Relaxed crystal structures

KAuI3 (P21/c), relaxed in r2SCAN+rVV10:
{"group": "P2_1/n", "cell": {"a": 9.072, "b": 7.414, "c": 11.6, "beta": 98.81}, "sites": [["K", "4e", 0.528, 0.0184, 0.2593], ["Au", "2a", 0, 0, 0], ["Au", "2d", 0, 0, 0.5], ["I", "4e", 0.1734, 0.2782, 0.0462], ["I", "4e", 0.3239, -0.2124, 0.0127], ["I", "4e", -0.0722, 0.0018, 0.268]]}

PtI3Cl (Pc), relaxed in r2SCAN+rVV10:
{"group": "Pc", "cell": {"a": 6.46, "b": 7.885, "c": 6.552, "beta": 107.14}, "sites": [["Pt", "2a", 0, 0.1163, 0.25], ["Cl", "2a", 0.2138, 0.0971, -0.0013], ["I", "2a", -0.2409, 0.132, 0.5075], ["I", "2a", 0.2569, 0.3587, 0.4702], ["I", "2a", -0.2574, 0.3485, 0.0192]]}

PtI3Cl (Cc), relaxed in r2SCAN+rVV10:
{"group": "Cc", "cell": {"a": 12.61, "b": 7.873, "c": 6.573, "beta": 88.26}, "sites": [["Pt", "4a", 0, 0.1167, 0.25], ["Cl", "4a", -0.104, 0.1005, 0.5704], ["I", "4a", 0.1219, 0.1302, -0.0784], ["I", "4a", -0.128, 0.3505, 0.1081], ["I", "4a", 0.1179, 0.358, 0.3955]]}

PtI3Cl (Cc), relaxed in r2SCAN+rVV10:
{"group": "Cc", "cell": {"a": 12.266, "b": 7.746, "c": 6.819, "beta": 88.94}, "sites": [["Pt", "4a", 0, 0.1228, 0.25], ["I", "4a", -0.1235, 0.1275, 0.5768], ["I", "4a", 0.1208, 0.1189, -0.0828], ["Cl", "4a", -0.1131, 0.3367, 0.1207], ["I", "4a", 0.1286, 0.3627, 0.3972]]}

PtI3Cl (P-1), relaxed in r2SCAN+rVV10:
{"group": "P-1", "cell": {"a": 6.578, "b": 7.704, "c": 6.751, "alpha": 88.94, "beta": 107.72, "gamma": 93.03}, "sites": [["Pt", "2i", 0.0038, 0.123, 0.2497], ["I", "2i", -0.23, 0.1195, 0.5106], ["I", "2i", 0.2441, 0.1329, -0.0049], ["I", "2i", 0.2707, 0.3726, 0.4703], ["Cl", "2i", -0.2169, 0.3323, 0.0474]]}

PtI3Cl (Cc), relaxed in r2SCAN+rVV10:
{"group": "Cc", "cell": {"a": 13.936, "b": 7.794, "c": 6.75, "beta": 114.71}, "sites": [["Pt", "4a", 0, 0.1214, 0.25], ["I", "4a", -0.1195, 0.1252, 0.4722], ["I", "4a", 0.1205, 0.1137, 0.0309], ["I", "4a", 0.1201, 0.3675, 0.5035], ["Cl", "4a", -0.1101, 0.3296, 0.0109]]}

PdI3Cl (Cc), relaxed in r2SCAN+rVV10:
{"group": "Cc", "cell": {"a": 13.778, "b": 7.802, "c": 6.748, "beta": 116.27}, "sites": [["Pd", "4a", 0, 0.1244, 0.25], ["I", "4a", -0.1248, 0.1217, 0.4596], ["I", "4a", 0.1236, 0.1139, 0.0362], ["I", "4a", 0.1247, 0.3682, 0.5158], ["Cl", "4a", -0.1104, 0.3381, 0.0108]]}

PtI3Br (Cc), relaxed in r2SCAN+rVV10:
{"group": "Cc", "cell": {"a": 14.191, "b": 7.825, "c": 6.759, "beta": 114.96}, "sites": [["Pt", "4a", 0, 0.1218, 0.25], ["I", "4a", -0.1179, 0.1226, 0.4699], ["I", "4a", 0.1178, 0.1169, 0.0302], ["I", "4a", 0.1208, 0.3636, 0.5084], ["Br", "4a", -0.1144, 0.3454, 0.002]]}

PtI3Cl (Cc), relaxed in r2SCAN:
{"group": "Cc", "cell": {"a": 14.853, "b": 8.162, "c": 6.822, "beta": 116.6}, "sites": [["Pt", "4a", 0, 0.1156, 0.25], ["I", "4a", -0.1135, 0.1198, 0.4629], ["I", "4a", 0.1133, 0.1108, 0.0381], ["I", "4a", 0.1174, 0.352, 0.5049], ["Cl", "4a", -0.1058, 0.3143, 0.0078]]}

PtI3Cl (Pc), relaxed in r2SCAN+rVV10:
{"group": "Pc", "cell": {"a": 6.534, "b": 7.686, "c": 6.776, "beta": 108.08}, "sites": [["Pt", "2a", 0, 0.1224, 0.25], ["I", "2a", -0.2395, 0.1297, 0.5058], ["I", "2a", 0.2358, 0.1231, -0.0088], ["I", "2a", 0.2601, 0.3663, 0.4746], ["Cl", "2a", -0.2323, 0.3356, 0.0478]]}

PtI3Cl (P-1), relaxed in r2SCAN+rVV10:
{"group": "P-1", "cell": {"a": 7.292, "b": 7.276, "c": 6.794, "alpha": 88.09, "beta": 89.64, "gamma": 63.92}, "sites": [["Pt", "2i", -0.1272, 0.1205, 0.2476], ["I", "2i", -0.2376, -0.009, 0.5846], ["I", "2i", -0.0102, 0.2502, -0.0794], ["I", "2i", -0.2528, 0.4968, 0.3774], ["Cl", "2i", -0.4513, 0.21, 0.1147]]}
